Relaxed structures: amorphous Si6Sb5Te89

A learned potential made each cell by melting and quenching, and DFT then relaxed it at 0 K.

A cell of the glass, with its volume free (Sb4Si6Te87), relaxed in r2SCAN+rVV10:
97
Lattice="15.1839 0 0 0 15.1839 0 0 0 15.1839" pbc="T T T"
Te 0.67 1.408 0.3
Te 0.353 9.539 0.259
Te 11.561 0.279 0.432
Te 13.192 2.541 0.787
Sb 5.595 12.28 0.844
Si 10.241 8.271 1.071
Te 3.426 10.411 1.286
Te 4.583 3.403 1.492
Te 8.331 4.118 1.731
Te 1.313 6.459 1.815
Te 7.899 8.746 1.802
Te 13.767 13.148 1.786
Te 7.785 0.411 2.273
Te 4.611 6.042 2.253
Te 14.504 10.576 2.631
Te 0.718 3.923 2.836
Te 10.762 3.53 2.878
Te 11.793 7.253 2.867
Te 10.565 12.513 2.989
Te 0.836 14.782 3.082
Sb 10.505 0.633 3.212
Te 7.33 6.109 3.52
Te 4.702 13.489 3.483
Si 7.081 14.09 4.141
Te 14.784 7.475 4.31
Te 2.065 10.915 4.276
Te 8.258 11.863 4.341
Te 3.209 0.97 4.467
Te 6.73 3.453 4.74
Te 2.492 3.613 4.97
Te 12.612 12.86 5.021
Te 12.963 1.233 5.146
Te 10.197 6.998 5.134
Te 0.836 13.155 5.375
Te 2.132 7.099 5.467
Te 4.625 11.356 5.492
Te 13.21 3.997 5.707
Te 6.531 8.396 5.809
Te 9.562 0.624 6.336
Te 6.809 0.069 6.387
Te 9.379 3.422 6.522
Te 10.726 9.752 6.453
Te 13.507 7.367 6.924
Te 5.3 4.081 7.108
Sb 0.195 0.822 7.311
Te 0.319 3.789 7.324
Te 4.241 8.967 7.396
Te 11.209 12.544 7.399
Te 7.888 7.049 7.816
Sb 0.89 7.262 8.026
Te 1.323 10.137 8.177
Si 9.068 9.269 8.306
Te 7.573 11.348 8.434
Te 11.543 3.378 8.556
Te 3.499 13.455 8.71
Te 2.816 1.08 8.787
Te 14.668 13.182 8.942
Te 7.156 2.946 8.975
Te 13.382 0.481 9.267
Te 10.94 6.423 9.625
Te 2.948 4.09 9.656
Te 5.532 10.062 9.742
Si 1.633 13.429 10.371
Te 14.088 4.11 10.514
Te 13.195 9.912 10.46
Si 0.547 9.88 10.597
Te 9.923 8.817 10.666
Te 5.315 1.749 10.792
Te 10.552 12.357 10.801
Te 9.998 3.087 10.927
Te 13.512 6.991 11.005
Te 6.519 14.415 11.287
Te 10.132 0.24 11.368
Te 4.765 6.845 11.483
Te 1.625 0.355 11.731
Te 7.227 5.717 11.74
Te 1.174 7.725 11.68
Te 1.558 4.136 12.096
Te 1.664 11.564 12.094
Te 12.852 12.453 12.272
Te 8.178 11.528 12.589
Te 12.622 0.137 12.688
Te 12.922 3.633 13.035
Te 5.348 11.249 13.055
Te 3.36 5.679 13.656
Si 6.944 15.017 13.753
Te 5.505 3.449 14.032
Te 0.399 14.237 14.047
Te 8.038 2.097 14.053
Te 7.528 7.312 14.139
Te 4.477 8.919 14.279
Te 10.237 6.471 14.428
Te 13.17 8.13 14.609
Te 14.791 5.2 14.703
Te 8.582 13.27 14.731
Te 11.308 10.232 15.056
Te 4.753 14.861 15.052

A cell of the glass, with its volume free (Sb6Si6Te90), relaxed in r2SCAN+rVV10:
102
Lattice="15.4599 0 0 0 15.4599 0 0 0 15.4599" pbc="T T T"
Si 12.752 2.912 0.013
Te 4.436 14.183 0.203
Te 2.832 3.224 0.266
Te 14.224 7.135 0.5
Te 3.9 10.247 0.451
Te 4.664 6.023 0.808
Te 1.168 8.56 0.765
Te 12.314 0.513 0.857
Te 7.819 13.374 0.894
Sb 5.024 1.551 1.09
Sb 9.585 1.882 1.147
Te 12.183 8.917 1.211
Te 6.416 8.185 1.323
Te 10.444 12.795 1.728
Te 8.632 6.57 1.951
Te 13.183 4.123 2.225
Te 7.005 3.122 2.487
Te 1.571 4.039 2.652
Te 2.846 6.951 2.8
Te 14.171 13.261 2.813
Te 15.414 1.625 2.876
Te 7.125 11.339 2.864
Te 4.367 11.419 2.952
Te 1.887 15.048 3.171
Te 10.641 3.689 3.278
Te 13.779 10.523 3.434
Te 7.869 0.27 3.772
Te 4.057 1.119 3.828
Te 9.871 8.344 3.922
Te 11.725 0.866 4.527
Te 0.883 10.873 4.806
Te 13.649 7.729 4.897
Te 12.37 13.592 5.016
Te 3.978 5.351 5.127
Te 8.435 13.239 5.133
Te 7.322 7.8 5.174
Te 7.584 4.528 5.587
Te 0.82 8.153 5.655
Te 0.878 4.837 5.842
Sb 14.42 1.466 5.861
Te 3.67 13.663 5.989
Te 7.284 1.602 6.217
Te 13.582 4.161 6.152
Te 10.511 10.122 6.336
Te 1.756 2.264 6.85
Te 10.005 4.915 6.81
Te 14.928 13.829 6.78
Te 4.657 7.325 6.912
Te 3.136 10.933 6.908
Si 12.544 8.797 6.977
Sb 10.191 1.484 7.263
Te 10.147 14.07 7.327
Sb 8.665 8.357 7.938
Te 2.127 14.848 7.898
Te 14.001 10.331 8.334
Te 6.999 10.599 8.438
Te 6.577 14.269 8.433
Te 13.14 1.731 8.458
Te 12.224 6.942 8.667
Te 6.605 6.034 8.753
Te 13.504 14.366 9.106
Te 5.695 3.061 9.281
Te 1.757 11.412 9.257
Te 3.092 4.111 9.384
Te 9.282 4.868 9.55
Te 0.871 7.006 9.48
Si 14.142 8.215 9.743
Te 4.752 0.36 9.805
Te 8.951 2.054 10.041
Te 9.919 9.033 10.611
Si 8.314 10.918 10.605
Te 4.281 8.711 10.81
Te 4.087 11.625 10.844
Te 10.019 12.759 10.754
Te 0.722 0.469 10.936
Te 7.976 14.617 10.928
Te 13.919 3.907 11.71
Te 3.821 5.634 11.675
Te 14.813 12.12 11.889
Te 12.181 5.961 12.144
Te 12.522 0.172 12.222
Sb 1.137 6.582 12.254
Te 13.697 8.319 12.258
Te 7.983 5.955 12.506
Te 2.777 1.41 12.583
Te 6.744 11.51 12.581
Si 14.815 14.56 12.616
Te 2.354 9.123 12.786
Te 6.625 8.617 12.871
Te 4.661 14.83 12.966
Te 5.987 2.212 13.613
Te 8.892 15.448 14.127
Te 14.909 3.391 14.243
Te 8.935 9.671 14.338
Si 11.305 14.755 14.252
Te 15.17 10.843 14.398
Te 10.576 3.666 14.52
Te 7.092 4.576 14.702
Te 11.641 12.297 14.735
Te 10.24 7.38 15.021
Te 0.131 14.877 14.954
Te 1.832 12.538 15.228

A cell of the glass, with its volume free (Sb4Si6Te87), relaxed in r2SCAN+rVV10:
97
Lattice="15.2487 0 0 0 15.2487 0 0 0 15.2487" pbc="T T T"
Te 14.211 14.697 0.023
Te 7.382 5.881 0.077
Si 4.826 6.174 0.222
Te 7.513 13.782 0.293
Te 8.555 9.154 0.395
Te 13.374 9.939 0.581
Te 9.903 11.579 0.801
Te 3.162 14.457 0.876
Te 0.626 12.798 1.372
Te 1.991 8.731 1.606
Te 2.189 1.536 1.912
Te 8.081 1.704 2.096
Sb 9.498 6.792 2.063
Te 3.552 5.571 2.347
Si 13.47 0.094 2.359
Te 13.455 6.112 2.424
Te 10.95 14.901 2.63
Te 13.649 2.578 2.747
Te 5.738 3.733 2.714
Si 13.203 8.612 2.73
Te 4.424 12.829 2.875
Te 10.97 11.73 3.439
Te 7.098 7.259 3.602
Te 9.984 4.118 3.718
Te 14.726 13.906 3.939
Te 6.997 0.03 4.002
Te 10.999 8.903 3.992
Sb 4.065 1.778 4.228
Te 14.974 9.651 4.219
Te 6.497 10.932 4.334
Te 3.62 7.988 4.723
Te 12.145 5.548 4.856
Sb 7.291 4.8 5.138
Te 14.962 2.18 5.17
Te 11.246 0.546 5.279
Te 2.071 3.674 5.256
Te 2.698 14.204 5.292
Te 9.028 12.417 5.847
Te 0.117 7.504 5.9
Te 7.775 8.62 5.963
Te 7.891 1.539 6.243
Te 2.874 10.309 6.216
Te 4.482 5.781 6.292
Si 5.183 11.36 6.423
Te 11.535 13.328 6.665
Te 5.117 13.913 6.714
Te 5.344 2.46 7.012
Te 8.904 6.285 7.346
Te 13.061 7.62 7.443
Te 1.642 0.362 7.603
Te 14.968 11.962 7.584
Te 13.285 1.419 8.146
Te 7.77 12.906 8.417
Te 6.389 10.441 8.479
Te 11.296 10.519 8.527
Te 3.299 8.353 8.717
Si 1.176 13.53 8.916
Te 11.9 3.675 8.962
Te 6.684 6.118 9.117
Te 9.056 2.996 9.35
Te 2.293 4.478 9.377
Te 9.514 0.288 9.835
Te 3.34 12.507 9.766
Te 14.285 8.23 9.889
Sb 13.706 11.049 9.946
Te 5.98 2.954 10.253
Te 12.899 14.929 10.303
Te 5.677 0.161 10.638
Te 2.205 10.16 10.624
Te 9.885 11.759 10.623
Te 3.773 6.418 10.734
Te 0.101 4.051 10.974
Te 8.366 7.573 11.052
Te 0.253 14.406 11.101
Te 11.908 6.658 11.154
Te 12.111 2.625 12.056
Te 6.05 8.559 12.302
Te 6.019 11.322 12.331
Te 10.21 4.661 12.543
Te 8.645 14.913 12.486
Te 11.574 10.778 12.638
Te 6.681 3.757 12.862
Te 4.116 15.23 12.863
Te 0.76 2.344 13.014
Te 0.614 7.887 13.026
Te 10.494 8.312 13.233
Te 4.06 4.336 13.842
Te 11.06 14.318 13.756
Te 1.26 11.638 13.91
Te 14.192 6 14.241
Te 11.722 1.63 14.696
Si 0.499 9.507 14.945
Te 5.727 0.77 15.017
Te 4.129 8.574 15.023
Te 0.933 4.231 15.095
Te 5.687 11.785 15.081
Te 11.15 5.019 15.154

A cell of the glass, with its volume free (Sb6Si6Te90), relaxed in r2SCAN+rVV10:
102
Lattice="15.5043 0 0 0 15.5043 0 0 0 15.5043" pbc="T T T"
Te 9.711 7.197 0.323
Te 15.396 14.133 0.252
Te 3.928 14.767 0.381
Te 5.451 10.873 0.533
Te 10.924 4.512 0.625
Te 9.153 9.991 1.098
Te 8.29 3.741 1.244
Te 14.978 7.419 1.24
Te 13.427 10.781 1.295
Te 1.984 2.179 1.475
Te 11.48 1.395 1.563
Te 14.691 1.512 1.626
Te 5.89 6.902 1.795
Te 11.824 14.094 1.779
Te 1.984 6.486 1.979
Te 7.602 12.871 2.007
Te 2.032 11.763 2.172
Si 1.288 4.21 2.865
Te 4.911 9.143 2.94
Te 8.031 0.726 3.097
Te 0.062 10.123 3.118
Te 14.321 3.91 3.172
Te 4.934 3.177 3.421
Te 8.167 6.394 3.378
Sb 11.033 8.59 3.627
Sb 1.951 15.071 3.988
Te 11.878 11.234 4.066
Te 14.645 14.413 4.148
Te 5.572 0.187 4.244
Te 8.31 9.12 4.311
Te 9.018 12.391 4.432
Te 6.063 12.8 4.444
Si 2.715 3.569 4.602
Te 10.631 4.051 4.608
Te 6.515 4.494 5.53
Te 11.14 0.052 5.618
Sb 8.958 1.923 5.584
Te 2.389 9.128 5.593
Te 1.755 1.628 5.883
Te 2.87 13.155 5.891
Te 12.262 7.563 6.03
Te 3.14 5.365 6.34
Te 14.221 12.782 6.343
Te 0.365 5.547 6.382
Te 13.095 1.792 6.644
Si 10.762 5.645 6.575
Te 8.424 6.408 7.307
Te 4.517 8.635 7.321
Te 5.851 11.002 7.434
Te 0.421 8.662 7.493
Te 5.317 3.118 7.685
Te 9.9 10.76 7.807
Te 3.782 14.807 7.987
Te 11.98 4.517 8.545
Te 15.222 14.284 8.459
Si 13.243 0.336 8.728
Te 7.033 1.091 8.714
Te 15.082 3.781 8.713
Te 12.56 10.637 8.744
Te 11.022 14.548 8.716
Te 9.488 2.562 8.917
Te 1.021 10.775 9.247
Te 2.232 3.159 9.448
Sb 4.668 12.564 9.491
Te 8.77 9.14 9.711
Te 8.386 4.987 9.815
Te 5.021 6.088 10.126
Te 2.263 6.396 10.195
Te 7.329 13.293 10.3
Te 11.527 6.432 10.607
Te 13.764 1.807 10.71
Sb 1.41 0.789 10.822
Te 14.029 7.439 11.217
Te 4.225 0.024 11.348
Te 1.934 8.991 11.287
Te 11.883 11.095 11.359
Te 11.083 13.836 11.443
Te 6.196 2.004 11.55
Te 4.779 10.037 11.655
Te 7.708 10.899 11.716
Si 5.442 7.606 12.079
Te 7.91 7.593 12.45
Te 14.933 11.99 12.449
Te 2.087 13.241 12.406
Te 9.137 4.029 12.72
Te 15.17 5.399 12.767
Te 9.453 1.318 13.286
Te 1.222 1.685 13.499
Te 3.099 4.479 13.554
Te 13.572 14.289 13.57
Te 11.598 7.902 13.925
Te 3.99 7.047 14.094
Te 12.036 1.541 14.314
Te 5.25 2.823 14.289
Si 1.875 14.855 14.334
Te 5.811 13.38 14.434
Sb 7.13 5.072 14.494
Te 15.031 9.925 14.482
Te 10.983 10.752 14.605
Te 14.145 5.094 15.314
Te 2.754 10.547 15.294
Te 9.938 13.513 15.41

A cell of the glass, with its volume free (Sb4Si6Te87), relaxed in r2SCAN+rVV10:
97
Lattice="15.1648 0 0 0 15.1648 0 0 0 15.1648" pbc="T T T"
Te 6.276 11.387 0.234
Te 9.466 5.208 0.36
Te 13.823 2.796 0.465
Te 8.11 8.165 0.499
Te 10.432 2.529 0.663
Te 2.74 11.96 0.692
Te 4.725 1.936 0.908
Te 2.812 4.013 0.928
Te 6.013 6.323 1.027
Te 8.418 14.845 1.232
Te 0.099 12.69 1.415
Te 14.894 9.136 1.672
Te 12.057 13.841 1.72
Te 11.771 5.922 1.783
Te 3.881 7.821 2.117
Te 9.807 11.747 2.285
Te 7.122 3.786 2.713
Te 14.905 6.494 2.725
Te 7.735 9.682 3.091
Te 3.76 13.773 3.137
Te 13.499 1.88 3.222
Sb 11.752 9.544 3.271
Te 1.084 14.716 3.277
Te 7.259 0.69 3.566
Te 1.727 9.756 3.573
Te 10.936 4.455 4.118
Te 4.605 3.578 4.186
Te 8.455 5.522 4.47
Te 13.081 11.707 4.589
Te 14.926 3.747 4.711
Te 4.911 7.631 4.735
Te 9.948 0.352 4.895
Te 13.565 7.477 5.037
Te 6.668 11.823 5.041
Te 9.626 12.765 5.147
Te 9.792 9.134 5.334
Te 1.967 2.078 5.353
Si 0.656 8.586 5.601
Te 0.819 12.738 5.672
Te 4.373 15.014 5.715
Te 4.244 10.122 5.794
Te 12.826 0.303 5.946
Te 5.389 4.433 6.645
Te 2.059 6.815 6.746
Si 13.106 10.925 6.986
Te 3.13 13.157 7.336
Te 6.795 2.049 7.43
Te 0.472 10.42 7.434
Te 11.8 8.881 7.536
Te 6.882 11.219 7.811
Te 12.693 2.224 7.934
Te 9.374 3.084 7.976
Te 8.796 5.946 8.04
Te 1.061 2.356 8.14
Te 9.171 12.691 8.426
Te 12.654 12.99 8.35
Te 15.08 6.441 8.544
Te 8.852 0.178 9.184
Te 6.019 7.25 9.273
Te 3.46 1.468 9.361
Te 0.761 13.433 10.02
Te 12.134 5.255 10.2
Te 3.982 9.052 10.155
Te 5.015 13.657 10.205
Sb 5.668 3.383 10.324
Te 12.925 0.873 10.395
Te 2.333 5.287 10.448
Si 9.754 6.121 10.373
Te 15.102 8.544 10.556
Te 12.17 11.63 10.784
Te 15.018 2.7 11.031
Te 6.878 11.763 11.113
Si 2.174 7.642 11.289
Te 9.489 8.32 11.489
Sb 2.728 12.042 11.563
Si 14.341 12.506 11.738
Te 8.274 4.569 11.795
Te 2.226 1.629 12.012
Sb 6.838 7.039 12.005
Te 5.969 1.1 12.074
Te 4.356 4.844 12.411
Te 12.295 4.807 12.906
Te 5.351 10.251 12.953
Te 0.356 10.674 12.999
Te 10.543 1.698 13.202
Te 13.923 14.514 13.276
Te 9.756 14.117 13.436
Te 2.42 7.826 13.827
Te 3.026 13.778 13.801
Te 13.308 7.14 14.016
Te 12.106 10.812 14.031
Te 6.597 2.839 14.231
Te 0.611 5.802 14.344
Te 9.263 10.986 14.305
Si 11.984 13.342 14.429
Te 6.124 14.176 14.949
Te 1.202 1.914 15.066

A cell of the glass, with its volume free (Sb6Si6Te90), relaxed in r2SCAN+rVV10:
102
Lattice="15.5099 0 0 0 15.5099 0 0 0 15.5099" pbc="T T T"
Te 9.897 6.631 0.028
Te 5.648 15.437 0.241
Te 0.323 11.841 0.444
Te 6.006 7.338 0.505
Sb 1.329 5.683 0.658
Si 14.649 2.418 0.779
Te 7.598 3.186 0.812
Te 8.183 9.025 0.814
Te 12.32 3.404 0.892
Te 3.074 0.677 1.069
Te 9.438 12.437 1.354
Te 6.037 11.028 1.567
Te 14.802 0.084 1.735
Te 3.839 5.056 1.84
Te 0.688 8.123 1.893
Te 3.274 9.424 1.941
Te 13.834 10.958 2.151
Te 11.105 14.477 2.439
Te 0.181 3.883 2.536
Te 9.078 4.421 3.221
Te 8.613 15.491 3.405
Te 11.255 8.672 3.629
Te 13.052 6.577 3.732
Te 12.351 1.583 3.893
Te 3.542 7.152 3.977
Te 1.363 13.408 4.037
Te 14.132 12.939 4.119
Te 5.696 1.228 4.286
Te 6.286 7.377 4.354
Te 6.582 4.601 4.571
Te 8.523 11.25 4.556
Te 4.786 14.007 4.775
Sb 9.738 2.105 4.929
Te 9.483 7.418 5.46
Te 0.746 9.477 5.615
Te 4.22 11.049 5.559
Te 0.748 1.501 5.885
Si 1.782 11.739 5.866
Te 13.776 0.312 6.091
Sb 8.014 13.696 6.185
Te 3.619 4.177 6.425
Te 1.069 5.598 6.427
Te 13.489 6.565 6.584
Te 13.57 9.889 6.585
Te 10.798 13.302 6.563
Te 8.455 9.682 6.912
Te 5.858 1.812 7.099
Te 13.168 3.77 7.208
Si 0.159 3.444 7.423
Te 4.205 15.036 7.628
Te 7.66 5.923 7.872
Te 10.23 5.014 8.024
Te 8.498 0.762 8.185
Te 1.453 12.753 8.2
Sb 4.452 11.882 8.4
Te 10.966 10.285 8.624
Te 7.34 12.096 8.626
Te 11.309 15.089 8.666
Te 13.974 13.395 8.784
Te 4.146 9.083 8.948
Sb 15.21 9.682 8.853
Te 4.316 5.119 8.957
Te 1.13 3.044 9.731
Te 14.045 7.256 9.808
Te 15.426 0.523 9.912
Te 1.173 6.393 9.906
Te 7.834 8.028 9.912
Te 5.734 3.022 10.05
Te 9.805 3.459 10.307
Te 10.508 7.952 10.384
Te 13.273 11.199 10.411
Te 4.398 0.401 10.604
Sb 7.506 14.726 10.623
Te 13.045 1.73 10.739
Te 10.35 13.774 10.992
Te 4.044 12.934 11.3
Te 4.207 9.18 11.689
Te 1.381 12.645 11.974
Te 10.136 5.393 12.384
Te 8.468 1.162 12.478
Te 12.926 5.012 12.542
Te 1.576 9.608 12.504
Te 7.597 10.495 12.599
Te 1.163 6.556 12.713
Te 10.226 11.136 12.713
Te 6.955 5.101 12.889
Te 3.874 5.702 13.065
Si 13.356 1.163 13.198
Te 13.568 14.151 13.423
Te 6.593 13.085 13.49
Te 13.64 9.19 13.765
Te 6.144 2.282 13.899
Te 15.438 2.456 13.899
Te 2.227 14.522 14.349
Te 11.215 1.856 14.408
Te 13.494 6.596 14.726
Te 8.806 14.253 14.746
Te 3.411 3.42 14.848
Te 4.125 10.759 15.064
Te 11.565 10.579 15.154
Si 15.354 14.181 15.201
Si 7.674 5.53 15.271
